Relaxed structures from a DFT study of W on N's site in free-standing monolayer h-BN

They can include metastable forms and reference structures, such as a clean host or a free molecule. Learned potentials proposed many of the starting structures, and made any amorphous part.

A slab (B81N80W, charge +1, net moment 2 μB), relaxed in rev-vdW-DF2:
162
Lattice="22.5838 0 0 -11.2919 19.5581 0 0 0 16" pbc="T T F"
N 10.038 5.795 6.938
N 12.546 5.795 6.937
B 8.785 6.52 6.933
B 11.292 6.52 6.918
B 13.799 6.52 6.933
N -3.766 7.967 6.949
N 3.766 7.967 6.95
N 6.274 7.967 6.923
N 8.783 7.967 6.899
N 11.292 7.968 6.889
N 13.801 7.967 6.899
N 16.309 7.967 6.923
B -2.512 8.694 6.938
B 0 8.694 6.949
B 2.512 8.694 6.938
B 5.022 8.694 6.918
B 7.53 8.692 6.896
B 10.038 8.692 6.881
B 12.546 8.692 6.881
B 15.054 8.692 6.896
B 17.562 8.694 6.918
N -5.019 10.14 6.892
N -2.51 10.139 6.904
N 0 10.138 6.91
N 2.51 10.139 6.904
N 5.019 10.14 6.892
N 7.528 10.14 6.878
N 10.037 10.14 6.867
N 12.546 10.14 6.867
N 15.055 10.14 6.877
B -6.274 10.865 6.883
B -3.765 10.866 6.893
B -1.255 10.866 6.901
B 1.255 10.866 6.901
B 3.765 10.866 6.894
B 6.274 10.865 6.883
B 8.783 10.863 6.872
B 11.292 10.863 6.868
B 13.801 10.863 6.872
N -6.274 12.314 6.89
N -3.765 12.314 6.895
N -1.255 12.313 6.897
N 1.255 12.313 6.897
N 3.765 12.314 6.895
N 6.274 12.314 6.891
N 8.783 12.314 6.884
N 11.292 12.314 6.882
N 13.801 12.314 6.884
B -7.527 13.035 6.902
B -5.019 13.038 6.904
B -2.51 13.039 6.904
B 0 13.039 6.903
B 2.51 13.039 6.904
B 5.019 13.038 6.905
B 7.527 13.035 6.903
B 10.037 13.033 6.9
B 12.547 13.033 6.9
N -7.528 14.486 6.946
N -5.02 14.489 6.938
N -2.51 14.488 6.926
N 0 14.488 6.921
N 2.51 14.488 6.927
N 5.02 14.489 6.939
N 7.528 14.486 6.947
B -1.255 15.212 6.936
B 1.255 15.212 6.936
B 10.038 0.001 7.005
B 12.546 0.001 7.005
N 10.037 1.449 7.006
N 12.546 1.449 7.006
B 8.786 2.175 7.025
B 11.292 2.175 6.994
B 13.797 2.175 7.025
N 8.784 3.623 7.003
N 11.292 3.622 6.975
N 13.8 3.623 7.003
B 7.534 4.349 7.019
B 10.039 4.348 6.969
B 12.545 4.348 6.969
B 15.05 4.349 7.019
N 5.021 5.795 7.032
N 7.529 5.795 6.974
N 15.054 5.795 6.973
N 17.562 5.795 7.031
B 3.772 6.525 7.016
B 6.278 6.522 6.972
B 16.305 6.521 6.972
B 18.812 6.525 7.016
N -1.255 7.965 6.972
N 1.255 7.965 6.972
N 10.037 14.486 6.952
N 12.547 14.486 6.952
B -6.273 15.209 6.972
B -3.764 15.211 6.952
B 3.764 15.211 6.952
B 6.273 15.21 6.973
B 8.78 15.202 6.986
B 11.292 15.2 6.997
B 13.804 15.202 6.986
N -6.276 16.662 7.044
N -3.766 16.662 6.995
N -1.255 16.661 6.964
N 1.255 16.661 6.965
N 3.766 16.662 6.996
N 6.276 16.662 7.044
B -5.017 17.384 7.048
B -2.509 17.385 6.993
B 0 17.385 6.973
B 2.509 17.385 6.993
B 5.017 17.384 7.049
N -2.51 18.835 7.019
N 0 18.834 6.992
N 2.51 18.835 7.019
B 7.531 0.001 7.065
B 15.052 0.001 7.065
N 7.529 1.45 7.071
N 15.054 1.45 7.07
B 6.284 2.177 7.124
B 16.3 2.177 7.123
N 6.276 3.623 7.091
N 16.307 3.623 7.091
B 5.03 4.353 7.117
B 17.554 4.353 7.116
N -2.514 5.798 7.083
N 0 5.795 7.128
N 2.514 5.798 7.083
B -1.259 6.526 7.057
B 1.259 6.526 7.057
N -8.78 16.654 7.082
N 8.78 16.654 7.083
N 11.292 16.653 7.114
B -7.525 17.378 7.12
B 7.525 17.378 7.121
N -5.02 18.835 7.103
N 5.02 18.835 7.103
B 5.027 -0.001 7.193
B 17.557 -0.001 7.193
N 5.025 1.45 7.22
N 17.559 1.45 7.219
N 3.771 3.625 7.241
N 18.812 3.626 7.24
B 2.528 4.366 7.221
B 20.056 4.366 7.221
B 10.031 17.358 7.178
B 12.553 17.358 7.177
N -7.53 18.834 7.24
N 7.53 18.834 7.241
B 3.791 2.183 7.324
B 18.792 2.183 7.324
B 0 4.372 7.311
N -1.265 3.647 7.385
N 1.265 3.647 7.385
N -10.028 18.805 7.395
N 10.028 18.805 7.395
B -8.768 19.542 7.404
B 8.768 19.542 7.405
N 2.528 1.449 7.517
N 20.056 1.449 7.517
B 1.341 2.251 7.713
B 21.243 2.251 7.714
B 11.292 19.439 7.671
W 0.001 1.42 9.133

A slab (B144N143W, charge +1, net moment 2 μB), relaxed in r2SCAN+rVV10:
288
Lattice="29.9931 0 0 -14.9966 25.9748 0 0 0 16" pbc="T T F"
N 14.997 5.773 6.944
B 13.748 6.495 6.939
B 16.245 6.495 6.939
N 11.248 7.937 6.934
N 13.747 7.937 6.921
N 16.246 7.937 6.921
N 18.745 7.937 6.933
B 7.502 8.66 6.947
B 10.001 8.659 6.931
B 12.499 8.659 6.917
B 14.997 8.659 6.911
B 17.495 8.659 6.916
B 19.993 8.659 6.93
B 22.491 8.66 6.946
N -5 10.1 6.923
N -2.5 10.098 6.925
N 0 10.097 6.926
N 2.5 10.098 6.925
N 5 10.1 6.924
N 7.499 10.101 6.918
N 9.999 10.101 6.908
N 12.498 10.101 6.899
N 14.997 10.101 6.895
N 17.496 10.101 6.898
N 19.995 10.101 6.907
N 22.494 10.101 6.917
B -6.251 10.824 6.909
B -3.751 10.823 6.912
B -1.251 10.822 6.913
B 1.251 10.822 6.913
B 3.751 10.823 6.913
B 6.251 10.824 6.91
B 8.75 10.823 6.903
B 11.249 10.823 6.895
B 13.747 10.823 6.888
B 16.246 10.823 6.888
B 18.744 10.823 6.894
B 21.243 10.823 6.902
N -6.249 12.265 6.892
N -3.75 12.264 6.894
N -1.25 12.263 6.895
N 1.25 12.263 6.895
N 3.75 12.264 6.895
N 6.249 12.265 6.893
N 8.749 12.265 6.888
N 11.248 12.266 6.881
N 13.747 12.266 6.875
N 16.246 12.266 6.875
N 18.745 12.266 6.88
N 21.244 12.265 6.887
B -7.5 12.987 6.885
B -5 12.987 6.889
B -2.5 12.987 6.89
B 0 12.987 6.891
B 2.5 12.987 6.891
B 5 12.987 6.89
B 7.5 12.987 6.886
B 9.999 12.987 6.88
B 12.498 12.986 6.873
B 14.997 12.986 6.87
B 17.495 12.986 6.872
B 19.994 12.987 6.879
N -7.499 14.43 6.881
N -4.999 14.429 6.885
N -2.5 14.429 6.887
N 0 14.428 6.887
N 2.5 14.429 6.887
N 4.999 14.429 6.886
N 7.499 14.43 6.882
N 9.998 14.43 6.875
N 12.497 14.43 6.867
N 14.997 14.43 6.863
N 17.496 14.43 6.866
N 19.995 14.43 6.874
B 13.747 15.15 6.864
B 16.246 15.15 6.864
B -8.748 15.151 6.879
B -6.249 15.152 6.885
B -3.75 15.152 6.888
B -1.25 15.151 6.889
B 1.25 15.151 6.889
B 3.75 15.152 6.889
B 6.249 15.152 6.886
B 8.748 15.151 6.88
B 11.248 15.15 6.871
B 18.746 15.15 6.87
N -8.748 16.595 6.886
N -6.249 16.595 6.893
N -3.75 16.595 6.895
N -1.25 16.594 6.895
N 1.25 16.594 6.895
N 3.75 16.595 6.895
N 6.249 16.595 6.893
N 8.748 16.595 6.887
N 11.248 16.595 6.876
N 13.747 16.595 6.868
N 16.246 16.595 6.868
N 18.746 16.595 6.876
B -9.997 17.314 6.889
B -7.498 17.316 6.897
B -4.999 17.316 6.901
B -2.5 17.316 6.901
B 0 17.316 6.9
B 2.5 17.316 6.901
B 4.999 17.316 6.901
B 7.498 17.316 6.898
B 9.997 17.314 6.89
B 12.497 17.313 6.879
B 14.997 17.313 6.874
B 17.496 17.313 6.879
N -9.998 18.76 6.911
N -7.5 18.761 6.918
N -5 18.76 6.918
N -2.5 18.76 6.914
N 0 18.759 6.913
N 2.5 18.76 6.915
N 5 18.76 6.918
N 7.499 18.761 6.918
N 9.998 18.76 6.911
N 12.497 18.759 6.9
N 14.997 18.759 6.895
N 17.496 18.759 6.899
B -11.246 19.476 6.923
B -8.748 19.48 6.931
B -6.249 19.481 6.931
B -3.749 19.481 6.925
B -1.25 19.481 6.921
B 1.25 19.481 6.921
B 3.749 19.481 6.926
B 6.249 19.481 6.932
B 8.748 19.48 6.932
B 11.246 19.476 6.924
B 13.746 19.475 6.915
B 16.247 19.475 6.915
N -3.75 20.925 6.946
N -1.25 20.925 6.937
N 1.25 20.925 6.937
N 3.75 20.925 6.946
B -2.499 21.646 6.95
B 0 21.646 6.943
B 2.499 21.646 6.95
B 10 0.001 7.032
B 12.498 0.001 6.988
B 14.997 0.001 6.974
B 17.495 0.001 6.988
B 19.993 0.001 7.032
N 9.998 1.444 7.036
N 12.497 1.444 6.989
N 14.997 1.444 6.974
N 17.496 1.444 6.989
N 19.995 1.444 7.035
B 11.25 2.166 7.006
B 13.748 2.166 6.976
B 16.245 2.166 6.976
B 18.743 2.166 7.005
N 11.248 3.608 6.995
N 13.747 3.608 6.967
N 16.246 3.608 6.967
N 18.745 3.608 6.995
B 10.002 4.331 7.01
B 12.499 4.331 6.971
B 14.997 4.33 6.959
B 17.494 4.331 6.971
B 19.991 4.331 7.009
N 7.501 5.773 7.032
N 9.999 5.773 6.985
N 12.498 5.773 6.955
N 17.495 5.773 6.954
N 19.994 5.773 6.984
N 22.492 5.773 7.03
B 6.256 6.497 7.027
B 8.753 6.496 6.989
B 11.25 6.495 6.957
B 18.743 6.495 6.956
B 21.24 6.496 6.987
B 23.737 6.497 7.025
N -3.752 7.935 6.986
N -1.251 7.933 6.993
N 1.251 7.933 6.994
N 3.752 7.935 6.987
N 6.251 7.936 6.975
N 8.75 7.937 6.954
N 21.244 7.937 6.953
N 23.742 7.936 6.973
B -2.503 8.66 6.965
B 0 8.659 6.969
B 2.503 8.66 6.965
B 5.004 8.661 6.96
B 24.989 8.661 6.959
N -11.247 20.923 6.969
N -8.75 20.926 6.971
N -6.251 20.926 6.96
N 6.25 20.926 6.961
N 8.75 20.926 6.972
N 11.247 20.923 6.97
N 13.746 20.923 6.964
N 16.247 20.923 6.964
B -12.494 21.635 7.002
B -9.997 21.643 7.002
B -7.498 21.645 6.988
B -4.999 21.646 6.967
B 4.999 21.646 6.967
B 7.498 21.645 6.989
B 9.997 21.643 7.003
B 12.494 21.635 7.002
B 14.997 21.633 7.004
N -7.501 23.091 7.035
N -5.001 23.09 6.994
N -2.5 23.09 6.966
N 0 23.089 6.957
N 2.5 23.09 6.966
N 5.001 23.09 6.994
N 7.501 23.091 7.035
B -6.247 23.811 7.03
B -3.748 23.811 6.987
B -1.25 23.811 6.966
B 1.25 23.811 6.966
B 3.748 23.811 6.987
B 6.247 23.811 7.03
N -3.75 25.254 7.001
N -1.25 25.254 6.974
N 1.25 25.254 6.974
N 3.75 25.254 7.001
B 7.503 0.001 7.112
B 22.49 0.001 7.112
N 7.5 1.445 7.123
N 22.493 1.445 7.122
B 8.754 2.167 7.07
B 21.239 2.167 7.069
N 6.253 3.609 7.15
N 8.75 3.609 7.053
N 21.243 3.609 7.052
N 23.74 3.609 7.149
B 7.506 4.333 7.076
B 22.487 4.333 7.075
N -2.504 5.774 7.108
N 0 5.773 7.139
N 2.504 5.774 7.108
N 5.002 5.772 7.081
N 24.991 5.772 7.08
B -1.255 6.5 7.075
B 1.255 6.5 7.076
B 3.758 6.5 7.055
B 26.235 6.5 7.054
N -12.494 23.083 7.094
N -10 23.091 7.075
N 10 23.091 7.076
N 12.494 23.083 7.094
N 14.997 23.083 7.111
B -11.244 23.804 7.144
B -8.745 23.809 7.088
B 8.745 23.809 7.089
B 11.244 23.804 7.145
N -8.75 25.255 7.149
N -6.25 25.255 7.058
N 6.25 25.255 7.058
N 8.75 25.255 7.15
B 5.009 0 7.239
B 24.984 0 7.24
B 6.26 2.169 7.181
B 23.733 2.169 7.181
B 2.518 4.348 7.243
B 5.012 4.336 7.168
B 24.981 4.336 7.167
B 27.475 4.348 7.243
B 13.74 23.782 7.176
B 16.253 23.782 7.176
N 5.004 1.445 7.277
N 24.989 1.445 7.277
N 3.756 3.611 7.284
N 26.237 3.611 7.284
B 0 4.355 7.312
N -11.249 25.254 7.271
N 11.249 25.254 7.272
B 3.777 2.175 7.376
B 26.216 2.175 7.375
N -1.258 3.63 7.384
N 1.258 3.631 7.384
N -13.737 25.227 7.382
N 13.737 25.227 7.382
B -12.483 25.959 7.423
B 12.483 25.959 7.424
N 2.513 1.443 7.564
N 27.48 1.443 7.564
B 14.997 25.854 7.647
B 1.325 2.245 7.72
B 28.668 2.245 7.72
W 0.001 1.379 9.137

A slab (B81N80W, net moment 3 μB), relaxed in rev-vdW-DF2:
162
Lattice="22.5838 0 0 -11.2919 19.5581 0 0 0 16" pbc="T T F"
B 10.036 0 6.834
B 12.547 0 6.834
N 10.037 1.449 6.832
N 12.547 1.449 6.832
B 11.292 2.173 6.825
N 8.782 3.622 6.844
N 11.292 3.622 6.82
N 13.802 3.622 6.843
B 10.037 4.346 6.824
B 12.547 4.346 6.824
N 10.037 5.795 6.816
N 12.547 5.795 6.816
B 8.782 6.519 6.825
B 11.292 6.519 6.811
B 13.802 6.519 6.825
N 6.273 7.968 6.843
N 8.782 7.968 6.816
N 11.292 7.968 6.808
N 13.802 7.968 6.816
N 16.311 7.968 6.843
B 7.527 8.692 6.824
B 10.037 8.693 6.811
B 12.547 8.693 6.811
B 15.056 8.692 6.824
N -5.018 10.141 6.832
N -2.509 10.14 6.85
N 2.509 10.14 6.85
N 5.018 10.141 6.832
N 7.528 10.141 6.82
N 10.037 10.142 6.817
N 12.547 10.142 6.817
N 15.056 10.141 6.82
B -6.273 10.866 6.826
B -3.763 10.865 6.834
B -1.254 10.864 6.845
B 1.254 10.864 6.845
B 3.763 10.865 6.834
B 6.273 10.866 6.825
B 8.782 10.866 6.824
B 11.292 10.866 6.826
B 13.801 10.866 6.824
N -6.273 12.315 6.832
N -3.764 12.314 6.827
N -1.255 12.314 6.827
N 1.255 12.314 6.827
N 3.764 12.314 6.826
N 6.273 12.315 6.832
N 8.783 12.315 6.844
N 13.801 12.315 6.844
B -5.019 13.04 6.835
B -2.509 13.039 6.826
B 0 13.038 6.824
B 2.509 13.039 6.825
B 5.019 13.04 6.834
N -2.51 14.488 6.828
N 0 14.487 6.82
N 2.51 14.488 6.827
N 5.02 14.489 6.85
B -3.765 15.213 6.846
B -1.255 15.212 6.824
B 1.255 15.212 6.824
B 3.765 15.213 6.845
N -1.255 16.661 6.828
N 1.255 16.661 6.827
B -2.511 17.385 6.846
B 0 17.385 6.826
B 2.511 17.385 6.845
N 0 18.834 6.827
N 2.511 18.834 6.85
B 7.526 0 6.888
B 15.058 0 6.887
N 7.527 1.449 6.887
N 15.056 1.449 6.886
B 6.273 2.173 6.941
B 8.782 2.173 6.851
B 13.802 2.173 6.851
B 16.31 2.173 6.941
N 6.273 3.622 6.927
N 16.31 3.622 6.927
B 7.527 4.346 6.87
B 15.057 4.346 6.87
N 5.019 5.795 6.927
N 7.527 5.795 6.852
N 15.056 5.795 6.852
N 17.565 5.795 6.926
B -3.764 6.52 6.941
B 3.764 6.52 6.94
B 6.272 6.519 6.87
B 16.311 6.519 6.87
N -3.764 7.968 6.886
N -1.254 7.965 6.932
N 1.254 7.965 6.931
N 3.764 7.968 6.886
B -5.018 8.692 6.851
B -2.508 8.69 6.887
B 0 8.69 6.908
B 2.508 8.69 6.887
B 5.018 8.692 6.851
N 0 10.139 6.861
N 11.292 12.315 6.853
B -7.528 13.039 6.852
B 7.528 13.039 6.851
B 10.037 13.04 6.871
B 12.546 13.04 6.871
N -7.528 14.488 6.887
N -5.02 14.489 6.851
N 7.528 14.488 6.886
N 10.037 14.487 6.927
N 12.546 14.487 6.928
B -8.783 15.212 6.942
B -6.275 15.214 6.888
B 6.275 15.214 6.887
B 8.782 15.212 6.941
N -6.276 16.663 6.933
N -3.766 16.662 6.862
N 3.766 16.662 6.861
N 6.276 16.663 6.932
B -5.021 17.386 6.909
B 5.021 17.386 6.908
N -5.022 18.835 6.933
N -2.511 18.834 6.85
N 5.022 18.835 6.932
B 5.016 0.001 7.022
B 17.567 0.001 7.021
N 5.022 1.449 7.025
N 17.562 1.449 7.025
B 5.019 4.346 6.981
B 17.565 4.346 6.981
N -2.511 5.798 7.024
N 2.511 5.798 7.024
B -1.254 6.517 7.021
B 1.254 6.517 7.02
B 11.292 15.212 6.982
N -8.781 16.658 7.026
N 8.781 16.658 7.025
B -7.53 17.386 7.022
B 7.53 17.386 7.021
N 3.769 3.625 7.107
N 18.815 3.625 7.107
N 0 5.79 7.106
N 11.292 16.655 7.108
N -7.532 18.836 7.107
N 7.532 18.836 7.107
B 3.773 2.174 7.156
B 18.811 2.174 7.156
B -2.515 4.354 7.155
B 2.515 4.354 7.155
B -10.033 17.377 7.156
B 10.033 17.377 7.156
B 0 4.352 7.311
B -8.778 19.555 7.311
B 8.778 19.555 7.311
N 2.535 1.453 7.38
N 20.049 1.453 7.379
N -1.271 3.642 7.379
N 1.271 3.642 7.379
N -10.028 18.809 7.38
N 10.028 18.809 7.38
B 1.349 2.228 7.743
B 21.235 2.227 7.743
B 11.292 19.45 7.744
W 0 1.449 9.192

A slab (B144N143W, net moment 3 μB), relaxed in r2SCAN+rVV10:
288
Lattice="29.9931 0 0 -14.9966 25.9748 0 0 0 16" pbc="T T F"
B 14.997 8.658 6.748
N 14.997 10.101 6.745
B 13.747 10.823 6.748
B 16.246 10.823 6.748
B 9.995 0 6.835
B 12.496 0 6.787
B 14.997 0 6.77
B 17.497 0 6.785
B 19.998 0 6.831
N 9.996 1.443 6.834
N 12.496 1.443 6.785
N 14.997 1.443 6.768
N 17.497 1.443 6.783
N 19.997 1.443 6.831
B 11.246 2.164 6.805
B 13.746 2.164 6.772
B 16.247 2.164 6.771
B 18.747 2.164 6.802
N 11.246 3.607 6.799
N 13.746 3.607 6.768
N 16.247 3.607 6.767
N 18.747 3.607 6.797
B 9.996 4.329 6.823
B 12.496 4.329 6.777
B 14.997 4.329 6.762
B 17.497 4.329 6.776
B 19.997 4.329 6.82
N 9.997 5.772 6.811
N 12.496 5.772 6.77
N 14.997 5.772 6.756
N 17.497 5.772 6.768
N 19.997 5.772 6.808
B 8.747 6.493 6.831
B 11.246 6.493 6.783
B 13.746 6.493 6.758
B 16.247 6.493 6.757
B 18.747 6.493 6.781
B 21.247 6.493 6.829
N 8.747 7.936 6.81
N 11.247 7.936 6.772
N 13.747 7.937 6.752
N 16.247 7.937 6.751
N 18.746 7.936 6.77
N 21.246 7.936 6.808
B 7.497 8.657 6.821
B 9.997 8.658 6.782
B 12.497 8.658 6.757
B 17.497 8.658 6.756
B 19.996 8.658 6.781
B 22.496 8.657 6.82
N -4.998 10.1 6.829
N 4.998 10.1 6.83
N 7.497 10.1 6.797
N 9.997 10.101 6.77
N 12.497 10.101 6.752
N 17.496 10.101 6.751
N 19.996 10.101 6.769
N 22.496 10.1 6.796
B -6.248 10.822 6.801
B -3.748 10.821 6.829
B 3.748 10.821 6.83
B 6.248 10.822 6.802
B 8.747 10.822 6.776
B 11.247 10.823 6.758
B 18.746 10.823 6.757
B 21.246 10.822 6.776
N -6.248 12.265 6.782
N -3.749 12.264 6.8
N -1.249 12.264 6.814
N 1.249 12.264 6.814
N 3.749 12.264 6.8
N 6.248 12.265 6.782
N 8.747 12.266 6.767
N 11.247 12.266 6.756
N 13.747 12.266 6.752
N 16.246 12.266 6.752
N 18.746 12.266 6.756
N 21.246 12.266 6.766
B -7.498 12.987 6.771
B -4.998 12.986 6.783
B -2.499 12.986 6.796
B 0 12.986 6.802
B 2.499 12.986 6.796
B 4.998 12.986 6.783
B 7.498 12.987 6.771
B 9.997 12.988 6.762
B 12.497 12.988 6.758
B 14.997 12.988 6.757
B 17.496 12.988 6.758
B 19.996 12.988 6.762
N -7.498 14.43 6.768
N -4.999 14.43 6.771
N -2.499 14.429 6.776
N 0 14.429 6.779
N 2.499 14.429 6.776
N 4.999 14.43 6.771
N 7.498 14.43 6.767
N 9.998 14.431 6.767
N 12.497 14.431 6.77
N 14.997 14.431 6.772
N 17.496 14.431 6.77
N 19.995 14.431 6.768
B -8.748 15.153 6.772
B -6.249 15.152 6.77
B -3.749 15.151 6.77
B -1.25 15.151 6.772
B 1.25 15.151 6.771
B 3.749 15.151 6.769
B 6.248 15.152 6.769
B 8.748 15.153 6.771
B 11.247 15.153 6.777
B 13.747 15.153 6.782
B 16.246 15.153 6.783
B 18.746 15.153 6.778
N -8.748 16.596 6.786
N -6.249 16.595 6.774
N -3.749 16.595 6.766
N -1.25 16.595 6.762
N 1.25 16.595 6.762
N 3.749 16.595 6.764
N 6.249 16.595 6.772
N 8.748 16.596 6.784
N 11.248 16.596 6.799
N 13.747 16.596 6.81
N 16.246 16.596 6.811
N 18.745 16.596 6.8
B -9.998 17.318 6.805
B -7.499 17.318 6.787
B -4.999 17.317 6.772
B -2.5 17.316 6.763
B 0 17.316 6.76
B 2.5 17.316 6.762
B 4.999 17.317 6.77
B 7.499 17.318 6.785
B 9.998 17.318 6.804
B 12.497 17.318 6.822
B 14.997 17.318 6.831
B 17.496 17.318 6.823
N -9.999 18.761 6.835
N -7.499 18.761 6.805
N -5 18.76 6.781
N -2.5 18.76 6.764
N 0 18.76 6.758
N 2.5 18.76 6.763
N 5 18.76 6.778
N 7.499 18.761 6.803
N 9.999 18.761 6.833
B -8.749 19.483 6.835
B -6.25 19.482 6.801
B -3.75 19.482 6.776
B -1.25 19.481 6.762
B 1.25 19.481 6.761
B 3.75 19.482 6.773
B 6.25 19.482 6.798
B 8.749 19.483 6.832
N -6.25 20.925 6.82
N -3.75 20.925 6.785
N -1.25 20.924 6.765
N 1.25 20.925 6.764
N 3.75 20.925 6.781
N 6.25 20.925 6.816
B -5 21.646 6.808
B -2.5 21.646 6.776
B 0 21.646 6.764
B 2.5 21.646 6.774
B 5 21.647 6.804
N -5.001 23.09 6.82
N -2.5 23.089 6.781
N 0 23.089 6.767
N 2.5 23.089 6.778
N 5.001 23.09 6.816
B -3.751 23.811 6.802
B -1.25 23.81 6.773
B 1.25 23.81 6.772
B 3.751 23.811 6.798
N -3.751 25.254 6.805
N -1.25 25.253 6.774
N 1.25 25.254 6.773
N 3.751 25.254 6.802
B 7.495 0 6.919
B 22.498 0 6.916
N 7.497 1.443 6.92
N 22.496 1.443 6.918
B 8.746 2.164 6.871
B 21.247 2.164 6.868
N 8.747 3.607 6.862
N 21.247 3.607 6.86
B 7.497 4.329 6.901
B 22.497 4.329 6.898
N 7.497 5.772 6.877
N 22.496 5.772 6.874
B 6.247 6.493 6.9
B 23.746 6.493 6.898
N -3.749 7.935 6.916
N 3.749 7.935 6.917
N 6.248 7.936 6.86
N 23.746 7.936 6.859
B -4.998 8.657 6.866
B -2.498 8.655 6.914
B 0 8.655 6.939
B 2.498 8.655 6.915
B 4.998 8.657 6.868
N -2.498 10.098 6.861
N 0 10.098 6.877
N 2.499 10.098 6.862
B -1.249 10.82 6.85
B 1.249 10.82 6.851
N 12.498 18.761 6.862
N 14.997 18.761 6.877
N 17.496 18.761 6.863
B -11.248 19.483 6.871
B 11.248 19.483 6.87
B 13.747 19.483 6.901
B 16.246 19.483 6.901
N -11.248 20.925 6.921
N -8.75 20.926 6.867
N 8.75 20.926 6.864
N 11.248 20.925 6.919
B -10 21.648 6.919
B -7.5 21.647 6.857
B 7.5 21.647 6.853
B 10 21.648 6.917
N -7.501 23.09 6.883
N 7.501 23.09 6.88
B -8.751 23.812 6.944
B -6.251 23.811 6.857
B 6.251 23.811 6.853
B 8.751 23.812 6.941
N -6.251 25.254 6.867
N 6.252 25.254 6.863
B 6.248 2.165 6.986
B 23.745 2.165 6.983
N 6.248 3.608 6.971
N 23.745 3.608 6.969
B 4.999 4.329 7.031
B 24.994 4.329 7.029
N 4.999 5.772 6.97
N 24.994 5.772 6.968
B -3.749 6.493 6.983
B 3.749 6.493 6.984
N -1.249 7.933 6.968
N 1.249 7.933 6.968
N 13.747 20.924 6.971
N 16.246 20.924 6.971
B -12.497 21.646 6.986
B 12.497 21.646 6.985
B 14.997 21.646 7.032
N -10.001 23.091 6.973
N 10.001 23.091 6.97
N -8.752 25.254 6.973
N 8.752 25.254 6.97
B 4.996 0.001 7.071
B 24.997 0.001 7.068
N 5.002 1.444 7.078
N 24.991 1.444 7.076
N -2.501 5.774 7.075
N 2.501 5.774 7.076
B -1.249 6.491 7.067
B 1.249 6.491 7.068
N -12.496 23.086 7.078
N 12.496 23.086 7.077
B -11.249 23.812 7.071
B 11.249 23.812 7.069
B 3.758 2.165 7.215
B 26.235 2.165 7.213
N 3.754 3.611 7.165
N 26.239 3.611 7.164
B -2.505 4.337 7.212
B 2.505 4.337 7.214
N 0 5.768 7.157
N 14.997 23.083 7.166
B -13.743 23.802 7.215
B 13.743 23.802 7.214
N -11.251 25.255 7.16
N 11.251 25.255 7.158
N 2.525 1.447 7.439
N 27.468 1.447 7.438
N -1.266 3.628 7.438
N 1.266 3.628 7.438
B 0 4.335 7.367
N -13.737 25.229 7.44
N 13.737 25.229 7.439
B -12.492 25.972 7.369
B 12.492 25.972 7.368
B 1.343 2.219 7.804
B 28.65 2.219 7.804
B 14.996 25.867 7.805
W -0.001 1.444 9.255
